Relaxed surfaces of La2AgAl3 (R-3m)

Miller indices refer to the conventional cell with roughly a = 5.8 Å, c = 14.0 Å. A slab's termination, or an adsorbate's site, needn't be the most stable one. Unless it was free, the lattice is the bulk crystal's, which may come from another functional.

A (02-21) slab (6 Ag, 18 Al and 12 La atoms), relaxed in r2SCAN:
36
Lattice="9.7945 0 0 3.4365 11.0826 0 0 0 23.0547" pbc="T T F"
Ag 3.485 11.055 8.309
La 6.612 3.997 8.765
La 8.294 9.606 8.792
Al 2.452 0.874 9.063
Al 4.943 8.957 9.088
Al 7.416 0.735 9.167
La 9.842 3.173 9.223
Al 3.362 3.506 9.182
Al 4.208 6.296 9.204
Al 8.953 6.341 9.241
La 11.456 8.456 9.324
Ag 4.947 1.518 10.275
Ag 6.585 7.053 10.351
La 1.719 5.543 11.243
La 3.488 11.07 11.398
Al 2.451 2.291 11.499
Al 7.403 2.27 11.482
Al 8.205 5.048 11.527
Al 9.923 10.59 11.527
Al 4.165 7.806 11.556
Al 9.007 7.827 11.572
La 6.564 10.109 11.657
La 4.896 4.554 11.811
Ag 9.825 3.043 12.704
Ag 11.463 8.579 12.78
La 4.954 1.641 13.731
Al 7.457 3.755 13.813
La 6.568 6.924 13.832
Al 2.408 3.801 13.851
Al 3.253 6.591 13.872
Al 8.994 9.362 13.887
Al 1.673 1.14 13.967
Al 4.163 9.223 13.991
La 8.116 0.491 14.262
La 9.798 6.1 14.29
Ag 6.567 10.124 14.746

A (02-21) slab with Cl added as an adsorbate (6 Ag, 18 Al, 1 Cl and 12 La atoms), relaxed in r2SCAN with the first 23 atoms held:
37
Lattice="9.7945 0 0 3.4365 11.0826 0 0 0 23.0547" pbc="T T F"
Ag 3.485 11.055 7.059
La 6.612 3.997 7.515
La 8.294 9.606 7.542
Al 2.452 0.874 7.813
Al 4.943 8.957 7.838
Al 7.416 0.735 7.917
Al 3.362 3.506 7.932
La 9.842 3.173 7.973
Al 4.208 6.296 7.954
Al 8.953 6.341 7.991
La 11.456 8.456 8.074
Ag 4.947 1.518 9.025
Ag 6.585 7.053 9.101
La 1.719 5.543 9.993
La 3.488 11.07 10.148
Al 2.451 2.291 10.249
Al 7.403 2.27 10.232
Al 8.205 5.048 10.277
Al 4.165 7.806 10.306
Al 9.007 7.827 10.322
Al 9.923 10.59 10.277
La 6.564 10.109 10.407
La 4.896 4.554 10.561
Ag 9.836 3.039 11.455
Ag 11.478 8.575 11.526
La 4.966 1.625 12.488
Al 7.452 3.7 12.511
Al 2.431 3.761 12.601
Al 3.292 6.605 12.624
Al 9.027 9.413 12.575
Al 1.662 1.116 12.7
Al 4.181 9.251 12.728
La 6.535 6.902 12.845
La 8.119 0.485 13.026
La 9.845 6.067 13.097
Ag 6.586 10.129 13.478
Cl 8.077 6.538 15.234

A (02-21) slab with Cl added as an adsorbate (6 Ag, 18 Al, 1 Cl and 12 La atoms), relaxed in r2SCAN with the first 23 atoms held:
37
Lattice="9.7945 0 0 3.4365 11.0826 0 0 0 23.0547" pbc="T T F"
Ag 3.485 11.055 7.059
La 6.612 3.997 7.515
La 8.294 9.606 7.542
Al 2.452 0.874 7.813
Al 4.943 8.957 7.838
Al 7.416 0.735 7.917
Al 3.362 3.506 7.932
La 9.842 3.173 7.973
Al 4.208 6.296 7.954
Al 8.953 6.341 7.991
La 11.456 8.456 8.074
Ag 4.947 1.518 9.025
Ag 6.585 7.053 9.101
La 1.719 5.543 9.993
La 3.488 11.07 10.148
Al 2.451 2.291 10.249
Al 7.403 2.27 10.232
Al 8.205 5.048 10.277
Al 4.165 7.806 10.306
Al 9.007 7.827 10.322
Al 9.923 10.59 10.277
La 6.564 10.109 10.407
La 4.896 4.554 10.561
Ag 9.827 3.058 11.453
Ag 11.45 8.594 11.54
La 4.94 1.649 12.455
Al 7.436 3.776 12.561
Al 3.282 6.671 12.553
La 6.555 6.939 12.569
Al 8.998 9.377 12.636
Al 1.674 1.118 12.693
Al 2.33 3.787 12.727
Al 4.173 9.263 12.738
La 8.122 0.516 13.022
La 9.812 6.081 13.19
Ag 6.588 10.125 13.506
Cl 1.68 4.65 14.93

A (02-21) slab with OH added as an adsorbate (6 Ag, 18 Al, 1 H, 12 La and 1 O atoms), relaxed in r2SCAN with the first 23 atoms held:
38
Lattice="9.7945 0 0 3.4365 11.0826 0 0 0 23.0547" pbc="T T F"
Ag 3.485 11.055 7.059
La 6.612 3.997 7.515
La 8.294 9.606 7.542
Al 2.452 0.874 7.813
Al 4.943 8.957 7.838
Al 7.416 0.735 7.917
Al 3.362 3.506 7.932
La 9.842 3.173 7.973
Al 4.208 6.296 7.954
Al 8.953 6.341 7.991
La 11.456 8.456 8.074
Ag 4.947 1.518 9.025
Ag 6.585 7.053 9.101
La 1.719 5.543 9.993
La 3.488 11.07 10.148
Al 2.451 2.291 10.249
Al 7.403 2.27 10.232
Al 8.205 5.048 10.277
Al 4.165 7.806 10.306
Al 9.007 7.827 10.322
Al 9.923 10.59 10.277
La 6.564 10.109 10.407
La 4.896 4.554 10.561
Ag 9.838 3.037 11.453
Ag 11.471 8.577 11.526
La 4.97 1.635 12.493
Al 7.451 3.701 12.508
Al 2.435 3.75 12.601
Al 3.274 6.606 12.626
Al 9.029 9.455 12.566
Al 1.666 1.117 12.7
Al 4.176 9.248 12.741
La 6.528 6.911 12.808
La 8.117 0.491 13.013
La 9.837 6.077 13.09
Ag 6.584 10.139 13.475
O 8.135 6.699 14.594
H 8.187 7.395 15.257
